Relaxed structures: Fm-3m CaO(100) on Pnma SrH2(100)

5 cells of CaO(100) on 2 of SrH2(100), with [031] along [001]; the film is strained by +1.1% and −3.9% in the plane and +0.9% along its normal. The learned potential PET-MAD placed the film on the substrate, for up to three pairs of terminations. DFT then relaxed up to 6 Å on each side of the interface, with the rest of the substrate held and the rest of the film rigid, and the same atoms of each slab alone.

The interface (40 Ca, 48 H, 40 O and 24 Sr atoms), relaxed in r2SCAN+rVV10:
152
Lattice="0 7.2865 0 -7.6627 0 0 0 0 50.4" pbc="T T F"
H -4.786 4.979 6.786
H -0.955 4.979 6.786
H -4.784 0.625 7.06
H -0.952 0.625 7.06
Sr -6.697 6.364 7.655
Sr -2.866 6.364 7.655
Sr -4.786 2.851 8.007
Sr -0.955 2.851 8.007
H -6.704 4.082 8.598
H -2.873 4.082 8.598
H -6.7 1.266 9.243
H -2.869 1.266 9.243
H -4.786 5.961 9.627
H -0.955 5.961 9.627
H -4.786 3.109 10.412
H -0.955 3.109 10.412
Sr -6.702 4.469 10.982
Sr -2.87 4.469 10.982
Sr -4.787 0.79 11.074
Sr -0.956 0.79 11.074
H -6.703 6.769 11.72
H -2.872 6.769 11.72
H -6.705 2.345 12.446
H -2.873 2.345 12.446
H -4.789 4.941 12.784
H -0.958 4.941 12.784
H -4.789 0.518 13.536
H -0.958 0.518 13.536
Sr -6.705 6.466 14.128
Sr -2.873 6.466 14.128
Sr -4.789 2.823 14.261
Sr -0.958 2.823 14.261
H -6.705 4.161 14.854
H -2.873 4.161 14.854
H -6.705 1.298 15.606
H -2.873 1.298 15.606
H -4.789 5.988 15.944
H -0.958 5.988 15.944
H -4.789 3.125 16.695
H -0.958 3.125 16.695
Sr -6.705 4.463 17.288
Sr -2.873 4.463 17.288
Sr -4.789 0.82 17.421
Sr -0.958 0.82 17.421
H -6.705 6.769 18.013
H -2.873 6.769 18.013
H -6.705 2.345 18.765
H -2.873 2.345 18.765
H -4.789 4.941 19.103
H -0.958 4.941 19.103
H -4.784 0.523 19.832
H -0.951 0.518 19.852
Sr -2.87 6.474 20.423
Sr -6.687 6.481 20.469
Sr -4.772 2.818 20.563
Sr -0.973 2.83 20.573
H -6.706 4.153 21.178
H -2.852 4.199 21.215
H -2.827 1.268 21.878
H -6.794 1.387 21.904
H -4.716 6.06 22.128
H -0.693 6.043 22.535
H -4.773 3.052 22.93
H -1.078 3.261 23.125
Sr -6.654 4.146 23.589
Sr -3.041 4.537 23.707
Sr -4.708 0.674 23.842
Sr -1.097 1 23.762
H -2.673 6.767 24.466
H -6.714 1.75 24.576
H -3.088 2.26 24.573
H -5.138 5.618 24.55
O -4.531 0.423 26.74
O -2.927 4.724 26.718
O -7.59 6.21 26.749
Ca -2.225 6.923 26.749
Ca -6.792 1.15 26.788
O -1.379 1.807 26.802
Ca -3.704 2.569 26.752
O -6.04 3.362 26.82
Ca -5.274 5.511 26.762
Ca -0.664 4.013 26.855
Ca -4.498 0.397 29.156
O -6.788 1.121 29.175
Ca -1.431 1.83 29.166
O -3.718 2.575 29.16
Ca -6.013 3.311 29.165
O -0.67 4.034 29.16
Ca -2.972 4.76 29.16
O -5.255 5.502 29.166
Ca -7.561 6.228 29.154
O -2.208 6.937 29.152
O -4.495 0.391 31.566
Ca -6.793 1.119 31.566
O -1.429 1.848 31.566
Ca -3.728 2.577 31.566
O -6.027 3.305 31.566
Ca -0.663 4.034 31.566
O -2.962 4.763 31.566
Ca -5.261 5.491 31.566
O -7.56 6.22 31.566
Ca -2.196 6.949 31.566
Ca -4.495 0.391 33.985
O -6.793 1.119 33.985
Ca -1.429 1.848 33.985
O -3.728 2.577 33.985
Ca -6.027 3.305 33.985
O -0.663 4.034 33.985
Ca -2.962 4.763 33.985
O -5.261 5.491 33.985
Ca -7.56 6.22 33.985
O -2.196 6.949 33.985
O -4.495 0.391 36.404
Ca -6.793 1.119 36.404
O -1.429 1.848 36.404
Ca -3.728 2.577 36.404
O -6.027 3.305 36.404
Ca -0.663 4.034 36.404
O -2.962 4.763 36.404
Ca -5.261 5.491 36.404
O -7.56 6.22 36.404
Ca -2.196 6.949 36.404
Ca -4.495 0.391 38.823
O -6.793 1.119 38.823
Ca -1.429 1.848 38.823
O -3.728 2.577 38.823
Ca -6.027 3.305 38.823
O -0.663 4.034 38.823
Ca -2.962 4.763 38.823
O -5.261 5.491 38.823
Ca -7.56 6.22 38.823
O -2.196 6.949 38.823
O -4.496 0.391 41.217
Ca -6.792 1.117 41.229
O -1.431 1.848 41.217
Ca -3.727 2.574 41.229
O -6.029 3.306 41.217
Ca -0.662 4.032 41.229
O -2.963 4.763 41.217
Ca -5.259 5.489 41.229
O -7.561 6.22 41.217
Ca -2.194 6.946 41.229
Ca -4.493 0.388 43.616
O -6.794 1.117 43.58
Ca -1.428 1.845 43.616
O -3.729 2.574 43.58
Ca -6.026 3.302 43.616
O -0.664 4.032 43.58
Ca -2.961 4.76 43.616
O -5.261 5.489 43.58
Ca -7.558 6.217 43.616
O -2.196 6.946 43.58

The strained slab of Fm-3m CaO(100) alone (40 Ca and 40 O atoms), relaxed in r2SCAN+rVV10:
80
Lattice="0 7.2865 0 -7.6627 0 0 0 0 30.24" pbc="T T F"
O -4.491 0.391 6.732
Ca -6.789 1.12 6.708
O -1.426 1.848 6.732
Ca -3.724 2.577 6.708
O -6.023 3.306 6.732
Ca -0.659 4.034 6.708
O -2.958 4.763 6.732
Ca -5.256 5.492 6.708
O -7.556 6.22 6.732
Ca -2.191 6.949 6.708
Ca -4.491 0.391 9.088
O -6.79 1.12 9.078
Ca -1.425 1.849 9.088
O -3.724 2.577 9.078
Ca -6.023 3.306 9.088
O -0.659 4.035 9.078
Ca -2.958 4.763 9.088
O -5.257 5.492 9.078
Ca -7.556 6.221 9.088
O -2.192 6.949 9.078
O -4.491 0.392 11.492
Ca -6.79 1.121 11.492
O -1.426 1.849 11.492
Ca -3.724 2.578 11.492
O -6.023 3.307 11.492
Ca -0.659 4.035 11.492
O -2.958 4.764 11.492
Ca -5.257 5.493 11.492
O -7.556 6.221 11.492
Ca -2.192 6.95 11.492
Ca -4.491 0.392 13.911
O -6.79 1.121 13.911
Ca -1.426 1.849 13.911
O -3.724 2.578 13.911
Ca -6.023 3.307 13.911
O -0.659 4.035 13.911
Ca -2.958 4.764 13.911
O -5.257 5.493 13.911
Ca -7.556 6.221 13.911
O -2.192 6.95 13.911
O -4.491 0.392 16.329
Ca -6.79 1.121 16.329
O -1.426 1.849 16.329
Ca -3.724 2.578 16.329
O -6.023 3.307 16.329
Ca -0.659 4.035 16.329
O -2.958 4.764 16.329
Ca -5.257 5.493 16.329
O -7.556 6.221 16.329
Ca -2.192 6.95 16.329
Ca -4.491 0.392 18.748
O -6.79 1.121 18.748
Ca -1.426 1.849 18.748
O -3.724 2.578 18.748
Ca -6.023 3.307 18.748
O -0.659 4.035 18.748
Ca -2.958 4.764 18.748
O -5.257 5.493 18.748
Ca -7.556 6.221 18.748
O -2.192 6.95 18.748
O -4.492 0.392 21.142
O -1.427 1.85 21.142
O -6.025 3.307 21.142
O -2.96 4.764 21.142
O -7.557 6.222 21.142
Ca -6.788 1.118 21.155
Ca -3.723 2.576 21.155
Ca -0.658 4.033 21.155
Ca -5.255 5.49 21.155
Ca -2.19 6.947 21.155
Ca -4.49 0.389 23.542
O -6.79 1.118 23.506
Ca -1.424 1.846 23.542
O -3.725 2.576 23.506
Ca -6.022 3.304 23.542
O -0.66 4.033 23.506
Ca -2.957 4.761 23.542
O -5.257 5.49 23.506
Ca -7.555 6.218 23.542
O -2.192 6.948 23.506
